Relaxed structures: Hg0.0625Zn0.9375Te/CdS0.1875Se0.8125 on ZnTe(001)

Each layer is strained to the substrate's lattice, and an alloy is one quasirandom cell.

A superlattice of the two layers (Cd24Hg2S5Se19Te24Zn22), relaxed in r2SCAN:
96
Lattice="8.6083 0 0 0 8.6083 0 0 0 36.5481" pbc="T T T"
Zn 0.019 4.22 0.713
Zn 4.297 0.001 0.788
Hg 8.597 0.057 0.811
Zn 4.282 4.286 0.83
Te 2.123 4.278 2.322
Te 6.479 4.285 2.288
Te 2.248 0 2.414
Te 6.345 0.002 2.415
Zn 2.155 2.167 3.893
Zn 6.444 2.188 3.872
Zn 2.145 6.415 3.859
Zn 6.456 6.405 3.85
Te 8.598 2.143 5.394
Te 4.303 2.157 5.407
Te 4.301 6.437 5.376
Te 8.601 6.444 5.382
Zn 4.292 4.309 6.904
Zn 8.595 4.298 6.919
Zn 4.295 8.591 6.904
Zn 8.593 8.593 6.917
Te 2.155 4.303 8.421
Te 6.43 4.303 8.421
Te 2.145 8.602 8.439
Te 6.441 8.601 8.442
Zn 2.164 2.158 9.952
Zn 6.426 2.157 9.95
Zn 2.164 6.444 9.955
Zn 6.428 6.444 9.956
Te 8.6 2.25 11.42
Te 8.601 6.355 11.421
Te 4.299 2.146 11.51
Te 4.298 6.451 11.511
Zn 4.317 4.298 13.044
Zn 4.299 8.602 13.037
Zn 8.598 4.304 13.055
Hg 0.007 8.607 13.063
Te 2.158 4.303 14.563
Te 6.455 4.307 14.595
Te 2.267 8.603 14.684
Te 6.347 8.603 14.673
Zn 2.181 2.187 16.134
Zn 6.447 2.163 16.144
Zn 2.194 6.414 16.143
Zn 6.439 6.445 16.163
Te 0.015 2.145 17.616
Te 0.019 6.467 17.621
Te 4.307 2.177 17.671
Te 4.307 6.438 17.703
Cd 0.072 0.004 19.419
Cd 4.241 0.022 19.45
Cd 8.601 4.305 19.38
Cd 4.323 4.29 19.485
S 2.142 0.024 20.921
Se 6.475 0.024 20.903
Se 2.126 4.292 20.948
Se 6.495 4.29 20.982
Cd 2.093 2.094 22.434
Cd 2.149 6.527 22.371
Cd 6.531 2.123 22.516
Cd 6.47 6.494 22.451
S 0.033 2.133 23.949
Se 4.287 2.134 23.927
Se 0.031 6.486 23.95
Se 4.284 6.487 23.932
Cd 0.064 0.062 25.449
Cd 0.013 4.252 25.381
Cd 4.301 4.308 25.431
Cd 4.249 0.011 25.502
S 2.141 0.015 26.933
Se 6.476 0.014 26.928
Se 6.475 4.305 26.945
Se 2.142 4.304 26.951
Cd 2.145 2.094 28.411
Cd 2.143 6.529 28.397
Cd 6.468 2.146 28.484
Cd 6.472 6.476 28.473
Se 0.027 2.124 29.993
Se 4.283 2.11 29.963
Se 0.028 6.498 29.989
Se 4.283 6.516 29.965
Cd 4.287 4.308 31.413
Cd 0.022 4.313 31.475
Cd 0.058 0.004 31.584
Cd 4.246 0.017 31.587
Se 2.177 4.299 32.994
Se 6.436 4.295 32.953
S 2.15 0.019 33.058
Se 6.458 0.018 33.053
Cd 2.123 2.128 34.513
Cd 6.423 6.423 34.514
Cd 2.178 6.497 34.469
Cd 6.48 2.196 34.561
S 0.011 2.276 35.953
Se 0.011 6.332 35.969
Se 4.288 2.146 36.067
Se 4.287 6.45 36.084
